Relaxed surfaces of Y2Ge5 (Pmmn)

Miller indices refer to the conventional cell with roughly a = 3.9 Å, b = 4.1 Å, c = 18.3 Å. A slab's termination, or an adsorbate's site, needn't be the most stable one. Unless it was free, the lattice is the bulk crystal's, which may come from another functional.

A (112) slab with C added as an adsorbate (1 C, 30 Ge and 12 Y atoms), relaxed in RPBE with the first 26 atoms held:
43
Lattice="5.7024 0 0 -0.1612 19.6215 0 0 0 23.5168" pbc="T T F"
Ge 3.018 13.443 6.422
Ge 2.946 15.892 7.172
Y 0.111 14.408 7.262
Ge 2.982 5.65 7.553
Ge 0.383 5.669 7.575
Y 4.383 10.814 7.573
Ge 1.504 11.73 7.587
Ge 1.769 2.111 7.757
Y 4.558 3.095 8.101
Ge 0.195 8.109 8.213
Ge 3.122 8.081 8.174
Y 2.95 18.967 8.475
Ge 0.263 0.298 8.572
Ge 1.432 16.319 9.265
Ge 4.554 16.368 9.289
Ge 0.203 12.765 9.622
Y 3.029 13.572 9.757
Y 1.695 9.94 10.108
Ge 0.28 4.85 10.201
Ge 3.143 4.858 10.19
Ge 4.607 1.385 10.531
Ge 4.51 10.785 10.486
Ge 0.272 7.312 10.826
Ge 3.135 7.32 10.816
Y 1.721 2.23 10.909
Y 0.226 18.219 11.26
Ge 3.032 19.064 11.387
Ge 4.378 15.436 11.721
Ge 1.798 15.496 11.741
Ge 3.196 11.967 12.393
Y 0.347 12.865 12.538
Ge 3.915 4.22 12.669
Y 4.571 9.209 12.93
Ge 1.566 7.683 13.199
C 1.203 2.138 13.331
Ge 0.95 4.063 13.389
Ge 1.646 10.254 13.431
Y 4.725 1.38 13.454
Ge 3.834 6.507 13.646
Ge 1.958 0.403 13.704
Y 3.07 17.393 13.735
Ge 0.248 15.921 13.842
Ge 0.098 18.312 14.667

A (112) slab with C added as an adsorbate (1 C, 30 Ge and 12 Y atoms), relaxed in RPBE with the first 26 atoms held:
43
Lattice="5.7024 0 0 -0.1612 19.6215 0 0 0 23.5168" pbc="T T F"
Ge 3.018 13.443 6.422
Ge 2.946 15.892 7.172
Y 0.111 14.408 7.262
Ge 2.982 5.65 7.553
Ge 0.383 5.669 7.575
Y 4.383 10.814 7.573
Ge 1.504 11.73 7.587
Ge 1.769 2.111 7.757
Y 4.558 3.095 8.101
Ge 0.195 8.109 8.213
Ge 3.122 8.081 8.174
Y 2.95 18.967 8.475
Ge 0.263 0.298 8.572
Ge 1.432 16.319 9.265
Ge 4.554 16.368 9.289
Ge 0.203 12.765 9.622
Y 3.029 13.572 9.757
Y 1.695 9.94 10.108
Ge 0.28 4.85 10.201
Ge 3.143 4.858 10.19
Ge 4.607 1.385 10.531
Ge 4.51 10.785 10.486
Ge 0.272 7.312 10.826
Ge 3.135 7.32 10.816
Y 1.721 2.23 10.909
Y 0.226 18.219 11.26
Ge 3.066 19.056 11.416
Ge 1.755 15.451 11.745
Ge 4.3 15.401 11.765
Ge 3.138 11.846 12.431
Y 0.289 12.718 12.526
Ge 0.303 4.089 12.838
Ge 3.284 4.074 12.789
Y 4.569 9.067 12.908
Ge 1.677 10.002 13.271
Ge 2.086 0.751 13.444
Y 4.882 1.255 13.43
Ge 0.476 6.53 13.441
Ge 3.061 6.518 13.436
Ge 0.19 15.392 13.83
Y 2.499 17.433 13.828
C 0.618 19.007 13.805
Ge 5.293 17.775 14.822

A (112) slab with C added as an adsorbate (1 C, 30 Ge and 12 Y atoms), relaxed in RPBE with the first 26 atoms held:
43
Lattice="5.7024 0 0 -0.1612 19.6215 0 0 0 23.5168" pbc="T T F"
Ge 3.018 13.443 6.422
Ge 2.946 15.892 7.172
Y 0.111 14.408 7.262
Ge 2.982 5.65 7.553
Ge 0.383 5.669 7.575
Y 4.383 10.814 7.573
Ge 1.504 11.73 7.587
Ge 1.769 2.111 7.757
Y 4.558 3.095 8.101
Ge 0.195 8.109 8.213
Ge 3.122 8.081 8.174
Y 2.95 18.967 8.475
Ge 0.263 0.298 8.572
Ge 1.432 16.319 9.265
Ge 4.554 16.368 9.289
Ge 0.203 12.765 9.622
Y 3.029 13.572 9.757
Y 1.695 9.94 10.108
Ge 0.28 4.85 10.201
Ge 3.143 4.858 10.19
Ge 4.607 1.385 10.531
Ge 4.51 10.785 10.486
Ge 0.272 7.312 10.826
Ge 3.135 7.32 10.816
Y 1.721 2.23 10.909
Y 0.226 18.219 11.26
Ge 3.098 18.954 11.35
Ge 4.394 15.445 11.733
Ge 1.809 15.488 11.754
Ge 3.173 11.913 12.438
Y 0.315 12.89 12.531
Ge 5.397 4.248 12.72
Y 4.532 9.185 12.91
C 2.44 2.172 13.313
Ge 1.964 7.691 13.254
Ge 1.918 0.311 13.382
Ge 2.576 4.087 13.367
Ge 1.555 10.241 13.374
Y 4.652 1.407 13.491
Ge 5.396 6.538 13.668
Y 3.151 17.375 13.752
Ge 0.296 15.989 13.856
Ge 0.2 18.37 14.753

A (112) slab (30 Ge and 12 Y atoms), relaxed in RPBE with the first 26 atoms held:
42
Lattice="5.7024 0 0 -0.1612 19.6215 0 0 0 23.5168" pbc="T T F"
Ge 3.018 13.443 6.422
Ge 2.946 15.892 7.172
Y 0.111 14.408 7.262
Ge 2.982 5.65 7.553
Ge 0.383 5.669 7.575
Y 4.383 10.814 7.573
Ge 1.504 11.73 7.587
Ge 1.769 2.111 7.757
Y 4.558 3.095 8.101
Ge 0.195 8.109 8.213
Ge 3.122 8.081 8.174
Y 2.95 18.967 8.475
Ge 0.263 0.298 8.572
Ge 1.432 16.319 9.265
Ge 4.554 16.368 9.289
Ge 0.203 12.765 9.622
Y 3.029 13.572 9.757
Y 1.695 9.94 10.108
Ge 0.28 4.85 10.201
Ge 3.143 4.858 10.19
Ge 4.607 1.385 10.531
Ge 4.51 10.785 10.486
Ge 0.272 7.312 10.826
Ge 3.135 7.32 10.816
Y 1.721 2.23 10.909
Y 0.226 18.219 11.26
Ge 3.049 19.028 11.391
Ge 4.391 15.423 11.727
Ge 1.822 15.481 11.749
Ge 3.155 11.876 12.446
Y 0.307 12.834 12.544
Ge 0.271 4.087 12.816
Ge 3.23 4.066 12.79
Y 4.563 9.075 12.903
Ge 1.641 10.072 13.249
Ge 1.902 0.44 13.437
Y 4.727 1.352 13.435
Ge 0.433 6.518 13.445
Ge 3.02 6.51 13.426
Ge 0.299 15.904 13.83
Y 3.137 17.388 13.756
Ge 0.229 18.348 14.603
